Relaxed structures from a DFT study of the ligand transfer O* + SF4 → O-SF3* + F*, which hands F to a top Ga atom (originally bonded to 3 O) on bare β-Ga2O3(010)

They can include metastable forms and reference structures, such as a clean host or a free molecule. Learned potentials proposed many of the starting structures, and made any amorphous part.

A slab (F4Ga48O72S), relaxed in r2SCAN+rVV10 with the first 40 atoms held:
125
Lattice="11.595 0 0 -2.9132 11.8541 0 0 0 25" pbc="T T F"
O 1.456 0.069 6.014
O 7.253 0.069 6.014
O 1.499 3.641 6.036
O 7.296 3.641 6.036
O 4.134 3.983 6
O 9.931 3.983 6
O -1.263 7.878 6.001
O 4.535 7.878 6.001
O 1.372 8.219 6.035
O 7.17 8.219 6.035
O 1.416 11.791 6.014
O 7.213 11.791 6.014
Ga 1.415 1.8 6.404
Ga 7.213 1.8 6.404
Ga -0.049 4.481 6.366
Ga 5.748 4.481 6.366
Ga 2.92 7.38 6.366
Ga 8.718 7.38 6.366
Ga 1.456 10.06 6.404
Ga 7.253 10.06 6.404
Ga 4.34 0.983 7.488
Ga 10.137 0.983 7.488
Ga 3.006 4.064 7.471
Ga 8.803 4.064 7.471
Ga -0.135 7.796 7.471
Ga 5.663 7.796 7.471
Ga -1.469 10.877 7.488
Ga 4.329 10.877 7.488
O 0.099 5.854 7.574
O 5.896 5.854 7.574
O 2.772 6.006 7.574
O 8.57 6.006 7.574
O 0.068 2.008 7.723
O 5.866 2.008 7.723
O 2.818 2.07 7.684
O 8.616 2.07 7.684
O 0.053 9.79 7.684
O 5.85 9.79 7.684
O 2.803 9.852 7.723
O 8.6 9.852 7.723
O 4.29 0.004 9.089
O 7.285 0.003 9.088
O 10.094 0.005 9.088
O 1.563 3.883 9.128
O 7.364 3.884 9.12
O 4.187 4.076 9.052
O 9.985 4.078 9.062
O -1.314 7.781 9.057
O 4.5 7.782 9.082
O 1.314 7.976 9.134
O 7.112 7.979 9.136
O -1.418 11.85 9.094
Ga 1.328 1.904 9.238
Ga 7.129 1.91 9.241
Ga 0.008 4.926 9.196
Ga 5.81 4.923 9.188
Ga 2.878 6.946 9.193
Ga 8.657 6.936 9.199
Ga 1.546 9.949 9.247
Ga 7.336 9.947 9.251
Ga 3.007 4.025 10.533
Ga -0.144 7.83 10.549
Ga 4.325 1.028 10.59
Ga 10.121 1.017 10.598
Ga 8.803 4.031 10.555
Ga 5.687 7.837 10.606
Ga -1.458 10.829 10.599
Ga 4.351 10.845 10.601
O 0.146 1.875 10.727
O 5.934 1.891 10.726
O 2.766 2.061 10.668
O 8.571 2.062 10.658
O 0.051 5.927 10.716
O 2.83 5.933 10.717
O 5.837 5.926 10.697
O 8.634 5.937 10.72
O 0.101 9.789 10.67
O 5.897 9.805 10.651
O 2.733 9.984 10.737
O 8.518 9.987 10.748
O 4.268 3.943 12.049
O 1.52 3.862 12.135
O 7.33 3.86 12.103
O 10.073 3.918 12.079
O -1.388 7.912 12.079
O 4.418 7.929 12.117
O 1.385 8.005 12.149
O 4.218 0.069 12.19
O 10.05 0.101 12.217
O 7.121 7.988 12.167
O -1.351 11.775 12.212
O 4.434 11.815 12.195
Ga 1.312 1.845 12.307
Ga 7.125 1.879 12.311
Ga -0.013 4.952 12.319
Ga 5.813 4.956 12.29
Ga 2.899 6.938 12.278
Ga 8.643 6.925 12.327
Ga 1.569 9.995 12.329
Ga 7.334 9.996 12.353
Ga 4.409 1.371 13.447
Ga 10.183 1.467 13.427
Ga 2.944 4.035 13.355
Ga 8.72 4.137 13.398
Ga -0.053 7.73 13.395
Ga -1.493 10.415 13.434
Ga 4.306 10.47 13.455
Ga 5.681 7.76 13.551
O 5.887 9.693 13.651
O 0.211 1.952 13.791
O 5.996 1.961 13.787
O 2.864 2.235 13.77
O 8.637 2.303 13.774
O 2.924 5.807 13.774
O 8.741 5.864 13.792
O 0.1 6.003 13.789
O 5.833 5.963 13.758
O 0.051 9.566 13.763
O 8.502 9.899 13.803
O 2.668 10.049 13.815
F 4.563 7.976 15.088
F 2.269 7.347 15.54
S 3.425 6.318 15.708
F 2.446 5.126 16.148
F 3.639 6.774 17.227

A slab (F4Ga48O72S), relaxed in r2SCAN+rVV10 with the first 40 atoms held:
125
Lattice="11.595 0 0 -2.9132 11.8541 0 0 0 25" pbc="T T F"
O 1.456 0.069 6.014
O 7.253 0.069 6.014
O 1.499 3.641 6.036
O 7.296 3.641 6.036
O 4.134 3.983 6
O 9.931 3.983 6
O -1.263 7.878 6.001
O 4.535 7.878 6.001
O 1.372 8.219 6.035
O 7.17 8.219 6.035
O 1.416 11.791 6.014
O 7.213 11.791 6.014
Ga 1.415 1.8 6.404
Ga 7.213 1.8 6.404
Ga -0.049 4.481 6.366
Ga 5.748 4.481 6.366
Ga 2.92 7.38 6.366
Ga 8.718 7.38 6.366
Ga 1.456 10.06 6.404
Ga 7.253 10.06 6.404
Ga 4.34 0.983 7.488
Ga 10.137 0.983 7.488
Ga 3.006 4.064 7.471
Ga 8.803 4.064 7.471
Ga -0.135 7.796 7.471
Ga 5.663 7.796 7.471
Ga -1.469 10.877 7.488
Ga 4.329 10.877 7.488
O 0.099 5.854 7.574
O 5.896 5.854 7.574
O 2.772 6.006 7.574
O 8.57 6.006 7.574
O 0.068 2.008 7.723
O 5.866 2.008 7.723
O 2.818 2.07 7.684
O 8.616 2.07 7.684
O 0.053 9.79 7.684
O 5.85 9.79 7.684
O 2.803 9.852 7.723
O 8.6 9.852 7.723
O 1.497 0.004 9.085
O 10.101 0.014 9.109
O 1.548 3.894 9.128
O 7.323 3.874 9.134
O 4.173 4.099 9.067
O 9.954 4.083 9.057
O -1.315 7.789 9.054
O 4.479 7.79 9.088
O 1.305 7.983 9.128
O 7.093 7.979 9.128
O 1.381 11.848 9.083
O 4.392 11.834 9.093
Ga -0.017 4.917 9.192
Ga 5.792 4.945 9.207
Ga 2.855 6.933 9.202
Ga 8.659 6.95 9.188
Ga 1.552 9.946 9.241
Ga 7.329 9.965 9.195
Ga 1.33 1.912 9.256
Ga 7.128 1.893 9.258
Ga 8.757 4.016 10.548
Ga 4.306 1.017 10.59
O 8.555 2.029 10.648
O 2.777 2.067 10.613
Ga 2.976 4.02 10.552
Ga -0.15 7.828 10.557
Ga 5.67 7.833 10.574
O 8.586 9.918 10.636
Ga -1.436 10.878 10.605
Ga 4.334 10.853 10.617
Ga 10.112 1.026 10.654
O 0.142 1.861 10.74
O 0.038 5.933 10.696
O 8.557 5.941 10.689
O 2.851 5.959 10.744
O 0.095 9.811 10.688
O 5.914 9.785 10.681
O 2.719 9.979 10.743
O 5.977 1.748 10.773
O 5.77 5.934 10.753
O 10.028 3.981 12.013
O 7.291 3.814 12.066
O 1.453 3.854 12.127
O 4.211 3.87 12.073
O -1.446 7.899 12.063
O 1.289 7.994 12.106
Ga 7.438 9.975 12.126
O 4.149 0.083 12.207
O 7.079 7.989 12.188
O 4.378 8.079 12.221
O -1.441 11.775 12.245
O 7.111 11.844 12.192
Ga 5.768 4.837 12.298
Ga -0.05 4.968 12.304
Ga 8.64 6.857 12.314
Ga 2.831 6.955 12.334
Ga 1.445 10.01 12.303
O 4.448 11.584 12.321
Ga 7.131 1.772 12.393
Ga 1.141 1.88 12.415
Ga 4.173 10.035 13.31
Ga 4.29 1.47 13.404
Ga 8.716 4.041 13.355
Ga 2.861 4.133 13.386
Ga -0.113 7.73 13.402
Ga 5.744 7.555 13.493
Ga -1.614 10.409 13.456
O 8.594 2.214 13.642
O 8.361 9.831 13.715
Ga 10.036 1.055 13.756
O 0.001 1.89 13.817
O 5.91 1.946 13.773
O 2.739 2.296 13.775
O 5.743 5.832 13.802
O 8.608 5.784 13.765
O 2.865 5.871 13.774
O -0.03 6.003 13.788
O -0.082 9.557 13.788
O 2.516 9.845 13.792
O 5.51 9.216 14.326
F 6.654 11.853 15.147
F 7.101 9.46 16.107
S 5.649 9.967 16.136
F 5.011 8.634 16.663
F 5.852 10.52 17.632

A slab (F4Ga48O72S), relaxed in r2SCAN+rVV10 with the first 40 atoms held:
125
Lattice="11.595 0 0 -2.9132 11.8541 0 0 0 25" pbc="T T F"
O 1.456 0.069 6.014
O 7.253 0.069 6.014
O 1.499 3.641 6.036
O 7.296 3.641 6.036
O 4.134 3.983 6
O 9.931 3.983 6
O -1.263 7.878 6.001
O 4.535 7.878 6.001
O 1.372 8.219 6.035
O 7.17 8.219 6.035
O 1.416 11.791 6.014
O 7.213 11.791 6.014
Ga 1.415 1.8 6.404
Ga 7.213 1.8 6.404
Ga -0.049 4.481 6.366
Ga 5.748 4.481 6.366
Ga 2.92 7.38 6.366
Ga 8.718 7.38 6.366
Ga 1.456 10.06 6.404
Ga 7.253 10.06 6.404
Ga 4.34 0.983 7.488
Ga 10.137 0.983 7.488
Ga 3.006 4.064 7.471
Ga 8.803 4.064 7.471
Ga -0.135 7.796 7.471
Ga 5.663 7.796 7.471
Ga -1.469 10.877 7.488
Ga 4.329 10.877 7.488
O 0.099 5.854 7.574
O 5.896 5.854 7.574
O 2.772 6.006 7.574
O 8.57 6.006 7.574
O 0.068 2.008 7.723
O 5.866 2.008 7.723
O 2.818 2.07 7.684
O 8.616 2.07 7.684
O 0.053 9.79 7.684
O 5.85 9.79 7.684
O 2.803 9.852 7.723
O 8.6 9.852 7.723
O 4.293 0.004 9.089
O 7.291 0.004 9.084
O 10.091 0.001 9.092
O 1.559 3.882 9.126
O 7.364 3.881 9.12
O 4.182 4.072 9.056
O 9.987 4.072 9.06
O -1.305 7.788 9.067
O 4.495 7.789 9.08
O 1.318 7.98 9.132
O 7.113 7.982 9.144
O -1.426 11.852 9.09
Ga 1.324 1.908 9.245
Ga 7.128 1.911 9.237
Ga 0.008 4.926 9.196
Ga 5.804 4.918 9.185
Ga 2.876 6.94 9.2
Ga 8.665 6.948 9.186
Ga 1.546 9.951 9.247
Ga 7.338 9.944 9.252
Ga 2.995 4.027 10.549
Ga 8.806 4.021 10.55
Ga 4.323 1.022 10.595
Ga 10.125 1.006 10.607
Ga -0.114 7.837 10.562
Ga 5.662 7.831 10.605
Ga -1.455 10.836 10.596
Ga 4.35 10.843 10.589
O 0.14 1.872 10.737
O 5.936 1.888 10.72
O 2.759 2.049 10.662
O 8.575 2.056 10.666
O 0.044 5.931 10.712
O 2.848 5.938 10.719
O 5.846 5.924 10.692
O 8.643 5.932 10.696
O 0.103 9.803 10.666
O 5.899 9.8 10.665
O 2.734 9.99 10.74
O 8.516 9.996 10.76
O 1.516 3.86 12.111
O 4.253 3.893 12.052
O 7.329 3.867 12.096
O 10.057 3.951 12.089
O -1.375 7.943 12.092
O 1.382 7.997 12.135
O 4.231 0.086 12.212
O 10.048 0.092 12.238
O 4.446 7.918 12.154
O 7.165 7.991 12.172
O -1.366 11.783 12.213
O 4.443 11.816 12.181
Ga 1.328 1.874 12.321
Ga 7.122 1.882 12.302
Ga 5.775 4.924 12.27
Ga 0.007 4.956 12.314
Ga 2.911 6.91 12.332
Ga 8.689 6.921 12.265
Ga 1.569 9.996 12.34
Ga 7.32 9.998 12.347
Ga 4.391 1.458 13.418
Ga 10.182 1.481 13.431
Ga 2.929 4.126 13.391
Ga 8.705 4.145 13.394
Ga -0.027 7.732 13.419
Ga -1.468 10.42 13.414
Ga 4.306 10.464 13.412
Ga 5.797 7.706 13.532
O 5.785 5.919 13.737
O 0.08 9.591 13.734
O 5.864 9.659 13.664
O 0.209 1.951 13.799
O 6.006 1.957 13.779
O 2.84 2.288 13.762
O 8.637 2.315 13.781
O 2.853 5.848 13.794
O 8.674 5.895 13.782
O -0.013 5.994 13.787
O 8.518 9.893 13.822
O 2.7 9.968 13.809
F 6.513 7.823 15.416
S 8.413 7.861 15.373
F -1.522 7.941 15.471
F 8.376 6.72 16.422
F 8.294 9.008 16.413

A slab (F4Ga48O72S), relaxed in r2SCAN+rVV10 with the first 40 atoms held:
125
Lattice="11.595 0 0 -2.9132 11.8541 0 0 0 25" pbc="T T F"
O 1.456 0.069 6.014
O 7.253 0.069 6.014
O 1.499 3.641 6.036
O 7.296 3.641 6.036
O 4.134 3.983 6
O 9.931 3.983 6
O -1.263 7.878 6.001
O 4.535 7.878 6.001
O 1.372 8.219 6.035
O 7.17 8.219 6.035
O 1.416 11.791 6.014
O 7.213 11.791 6.014
Ga 1.415 1.8 6.404
Ga 7.213 1.8 6.404
Ga -0.049 4.481 6.366
Ga 5.748 4.481 6.366
Ga 2.92 7.38 6.366
Ga 8.718 7.38 6.366
Ga 1.456 10.06 6.404
Ga 7.253 10.06 6.404
Ga 4.34 0.983 7.488
Ga 10.137 0.983 7.488
Ga 3.006 4.064 7.471
Ga 8.803 4.064 7.471
Ga -0.135 7.796 7.471
Ga 5.663 7.796 7.471
Ga -1.469 10.877 7.488
Ga 4.329 10.877 7.488
O 0.099 5.854 7.574
O 5.896 5.854 7.574
O 2.772 6.006 7.574
O 8.57 6.006 7.574
O 0.068 2.008 7.723
O 5.866 2.008 7.723
O 2.818 2.07 7.684
O 8.616 2.07 7.684
O 0.053 9.79 7.684
O 5.85 9.79 7.684
O 2.803 9.852 7.723
O 8.6 9.852 7.723
O 4.184 4.084 9.042
O 9.991 4.07 9.047
O -1.354 7.805 9.024
O 4.459 7.797 9.041
O 4.295 0.016 9.117
O 10.094 0.022 9.121
O 1.548 3.867 9.136
O 7.367 3.877 9.115
O 1.29 7.992 9.131
O 7.094 7.996 9.113
O 4.364 11.824 9.124
O -1.41 11.85 9.09
Ga 7.143 1.885 9.249
Ga 0.007 4.916 9.193
Ga 5.81 4.912 9.19
Ga 2.849 6.94 9.191
Ga 8.625 6.94 9.184
Ga 1.554 9.972 9.193
Ga 7.318 9.975 9.25
Ga 1.32 1.899 9.271
Ga 3.007 4.008 10.534
Ga 8.807 4.016 10.536
Ga -0.195 7.816 10.483
Ga 5.647 7.852 10.52
O 2.783 2.057 10.638
O 0.075 9.792 10.649
Ga -1.47 10.898 10.627
Ga 4.33 1.035 10.656
Ga 10.096 0.981 10.693
O 5.945 1.882 10.727
O 8.575 2.051 10.659
O 2.814 5.926 10.692
O 8.668 5.941 10.69
O 0.069 5.953 10.694
O 5.856 5.955 10.679
O 5.886 9.79 10.651
O 2.725 9.965 10.716
O 8.541 10.004 10.74
Ga 4.346 10.829 10.671
O 0.153 1.777 10.793
O 4.259 3.986 12.013
O 10.075 3.981 12.029
O 1.485 3.849 12.122
O 7.31 3.91 12.068
O -1.317 7.928 12.064
O 4.443 7.908 12.068
O 7.248 7.988 12.103
Ga 1.395 9.99 12.085
O 4.306 0.004 12.242
O 1.517 8.057 12.219
Ga 0.006 4.967 12.303
Ga 5.788 4.971 12.284
Ga 2.956 6.845 12.306
Ga 8.745 6.886 12.303
O -1.292 11.798 12.253
O 4.336 11.813 12.276
O 7.035 11.832 12.308
Ga 1.252 1.885 12.427
Ga 7.018 1.959 12.352
Ga 7.524 9.915 12.384
Ga 5.805 7.714 13.345
Ga 2.954 4.078 13.363
Ga 8.738 4.141 13.351
Ga 0.036 7.73 13.363
Ga -1.335 10.514 13.543
Ga 4.298 1.203 13.71
Ga 10.058 1.269 13.689
O 2.797 2.264 13.681
O 8.585 2.34 13.671
O 5.999 9.5 13.748
O 0.222 9.594 13.729
Ga 5.046 10.996 13.703
O 5.86 2.017 13.761
O 2.902 5.811 13.784
O 8.723 5.863 13.784
O 0.046 6.014 13.781
O 5.833 5.996 13.771
O 8.681 9.869 13.837
O 0.099 1.84 13.869
O 3.34 10.565 14.644
F 9.003 0.104 14.887
F 3.935 0.067 15.101
S 2.756 10.636 15.992
F 6.112 0.172 16.542
F 3.854 9.855 16.844

A slab (F4Ga48O72S), relaxed in r2SCAN+rVV10 with the first 40 atoms held:
125
Lattice="11.595 0 0 -2.9132 11.8541 0 0 0 25" pbc="T T F"
O 1.456 0.069 6.014
O 7.253 0.069 6.014
O 1.499 3.641 6.036
O 7.296 3.641 6.036
O 4.134 3.983 6
O 9.931 3.983 6
O -1.263 7.878 6.001
O 4.535 7.878 6.001
O 1.372 8.219 6.035
O 7.17 8.219 6.035
O 1.416 11.791 6.014
O 7.213 11.791 6.014
Ga 1.415 1.8 6.404
Ga 7.213 1.8 6.404
Ga -0.049 4.481 6.366
Ga 5.748 4.481 6.366
Ga 2.92 7.38 6.366
Ga 8.718 7.38 6.366
Ga 1.456 10.06 6.404
Ga 7.253 10.06 6.404
Ga 4.34 0.983 7.488
Ga 10.137 0.983 7.488
Ga 3.006 4.064 7.471
Ga 8.803 4.064 7.471
Ga -0.135 7.796 7.471
Ga 5.663 7.796 7.471
Ga -1.469 10.877 7.488
Ga 4.329 10.877 7.488
O 0.099 5.854 7.574
O 5.896 5.854 7.574
O 2.772 6.006 7.574
O 8.57 6.006 7.574
O 0.068 2.008 7.723
O 5.866 2.008 7.723
O 2.818 2.07 7.684
O 8.616 2.07 7.684
O 0.053 9.79 7.684
O 5.85 9.79 7.684
O 2.803 9.852 7.723
O 8.6 9.852 7.723
O 4.184 4.071 9.046
O -1.343 7.803 9.026
O 1.503 0.006 9.084
O 10.091 0.025 9.115
O 1.549 3.87 9.144
O 7.37 3.877 9.108
O 9.99 4.075 9.051
O 4.481 7.787 9.067
O 7.091 7.99 9.107
O 4.355 11.827 9.127
O 1.374 11.851 9.09
Ga 7.145 1.89 9.242
Ga 0.008 4.922 9.198
Ga 5.811 4.909 9.184
Ga 2.876 6.929 9.206
Ga 8.625 6.95 9.183
O 1.306 7.988 9.153
Ga 1.557 9.95 9.195
Ga 7.302 9.968 9.243
Ga 1.316 1.909 9.263
Ga 3.021 3.998 10.544
Ga 8.801 4.048 10.539
Ga -0.203 7.821 10.5
Ga 4.336 1.034 10.585
O 2.789 2.056 10.641
Ga 5.681 7.83 10.593
O 5.884 9.803 10.639
Ga -1.502 10.892 10.605
Ga 10.092 0.988 10.681
O 5.94 1.892 10.724
O 8.562 2.06 10.668
O 2.806 5.901 10.711
O 5.817 5.917 10.682
O 0.072 5.959 10.7
O 8.66 5.962 10.698
O 0.062 9.807 10.651
O 2.701 10.015 10.739
O 8.524 9.985 10.727
Ga 4.35 10.831 10.681
O 0.143 1.801 10.772
O 10.076 3.985 12.019
O 4.392 7.914 12.044
O 4.256 3.905 12.081
O 7.316 3.922 12.065
O -1.349 7.943 12.072
O 7.141 7.965 12.086
Ga 1.367 10.019 12.091
O 4.285 0.063 12.234
O 1.456 3.82 12.154
O 1.474 8.081 12.222
O -1.308 11.803 12.227
O 9.985 0.009 12.275
Ga 7.129 1.964 12.307
Ga -0.012 4.985 12.309
Ga 5.779 4.98 12.299
Ga 2.917 6.87 12.312
Ga 8.656 6.932 12.318
Ga 7.422 9.892 12.345
O 4.35 11.838 12.271
Ga 1.188 1.869 12.416
Ga 4.369 1.505 13.399
Ga 2.892 4.102 13.387
Ga 8.747 4.169 13.351
Ga -0.003 7.75 13.369
Ga 5.55 7.761 13.531
Ga -1.417 10.476 13.47
O 5.986 9.582 13.622
Ga 10.053 1.239 13.692
O 8.62 2.361 13.656
O 0.196 9.653 13.729
O 5.98 1.994 13.778
O 2.792 2.264 13.769
O 2.861 5.823 13.779
O 8.755 5.885 13.783
O 0.052 6.032 13.785
O 5.845 6.007 13.753
O 8.625 9.812 13.788
Ga 4.948 11.003 13.751
O 0.104 1.799 13.896
O 3.274 10.517 14.598
F 8.961 0.125 14.883
F 4.229 8.115 14.889
S 2.875 9.541 15.654
F 1.865 10.512 16.449
F 3.977 9.697 16.753

A slab (F4Ga48O72S), relaxed in r2SCAN+rVV10 with the first 40 atoms held:
125
Lattice="11.595 0 0 -2.9132 11.8541 0 0 0 25" pbc="T T F"
O 1.456 0.069 6.014
O 7.253 0.069 6.014
O 1.499 3.641 6.036
O 7.296 3.641 6.036
O 4.134 3.983 6
O 9.931 3.983 6
O -1.263 7.878 6.001
O 4.535 7.878 6.001
O 1.372 8.219 6.035
O 7.17 8.219 6.035
O 1.416 11.791 6.014
O 7.213 11.791 6.014
Ga 1.415 1.8 6.404
Ga 7.213 1.8 6.404
Ga -0.049 4.481 6.366
Ga 5.748 4.481 6.366
Ga 2.92 7.38 6.366
Ga 8.718 7.38 6.366
Ga 1.456 10.06 6.404
Ga 7.253 10.06 6.404
Ga 4.34 0.983 7.488
Ga 10.137 0.983 7.488
Ga 3.006 4.064 7.471
Ga 8.803 4.064 7.471
Ga -0.135 7.796 7.471
Ga 5.663 7.796 7.471
Ga -1.469 10.877 7.488
Ga 4.329 10.877 7.488
O 0.099 5.854 7.574
O 5.896 5.854 7.574
O 2.772 6.006 7.574
O 8.57 6.006 7.574
O 0.068 2.008 7.723
O 5.866 2.008 7.723
O 2.818 2.07 7.684
O 8.616 2.07 7.684
O 0.053 9.79 7.684
O 5.85 9.79 7.684
O 2.803 9.852 7.723
O 8.6 9.852 7.723
O 9.998 4.08 9.044
O -1.312 7.79 9.041
O 1.485 0.013 9.088
O 10.088 0.023 9.111
O 1.543 3.875 9.144
O 7.374 3.88 9.108
O 4.181 4.077 9.064
O 4.477 7.758 9.061
O 7.098 7.976 9.114
O 1.393 11.842 9.065
O 4.375 11.845 9.115
Ga 7.145 1.896 9.218
Ga 0.01 4.944 9.198
Ga 5.81 4.904 9.179
Ga 2.87 6.895 9.219
Ga 8.659 6.959 9.18
O 1.345 7.982 9.161
Ga 1.319 1.902 9.271
Ga 1.56 9.948 9.28
Ga 7.333 9.967 9.251
Ga 2.984 3.968 10.543
Ga 8.813 4.059 10.514
Ga 5.674 7.82 10.539
Ga -0.143 7.901 10.53
Ga 4.352 0.996 10.551
O 2.822 2.064 10.608
O 0.078 9.823 10.615
O 5.895 9.783 10.645
Ga -1.452 10.873 10.61
Ga 10.118 0.985 10.669
O 5.946 1.917 10.722
O 8.583 2.074 10.661
O 2.844 5.863 10.745
O 5.796 5.881 10.706
O 0.074 5.992 10.688
O 8.643 5.956 10.692
O 8.539 9.985 10.732
Ga 4.378 10.856 10.669
O 0.135 1.844 10.779
O 2.72 10.086 10.803
O 10.06 3.997 12.01
O 4.438 7.861 12.036
O 7.292 3.891 12.087
O 7.188 7.947 12.077
O -1.335 7.952 12.084
O 7.366 0.024 12.239
O 4.298 0.212 12.248
Ga 7.228 1.918 12.203
O 4.234 3.749 12.228
O 1.398 3.829 12.154
O 1.473 8.097 12.178
O -1.338 11.839 12.234
O 7.1 11.843 12.232
Ga 5.744 4.925 12.295
Ga -0.043 5.035 12.282
Ga 2.899 6.914 12.312
Ga 8.728 6.922 12.305
Ga 7.399 9.922 12.349
Ga 1.039 1.857 12.497
Ga 1.78 10.092 12.51
Ga 4.206 1.788 13.162
Ga 8.759 4.155 13.338
Ga 2.732 4.162 13.447
Ga 5.761 7.693 13.362
Ga 0.039 7.801 13.379
Ga -1.415 10.46 13.435
Ga 9.903 1.072 13.738
O 8.557 2.345 13.686
O 5.923 9.494 13.68
Ga 4.581 10.725 13.716
O 5.905 2.055 13.786
O 2.902 5.876 13.794
O 8.707 5.87 13.776
O 5.796 5.952 13.777
O 0.056 6.061 13.764
O 0.162 9.651 13.757
O 8.593 9.861 13.777
O -0.089 1.79 13.93
O 2.639 2.333 13.851
O 2.938 10.113 13.922
F 5.773 11.853 14.763
S 6.423 3 15.201
F 4.89 3.236 15.52
F 6.637 1.644 15.94
F 6.775 3.759 16.62
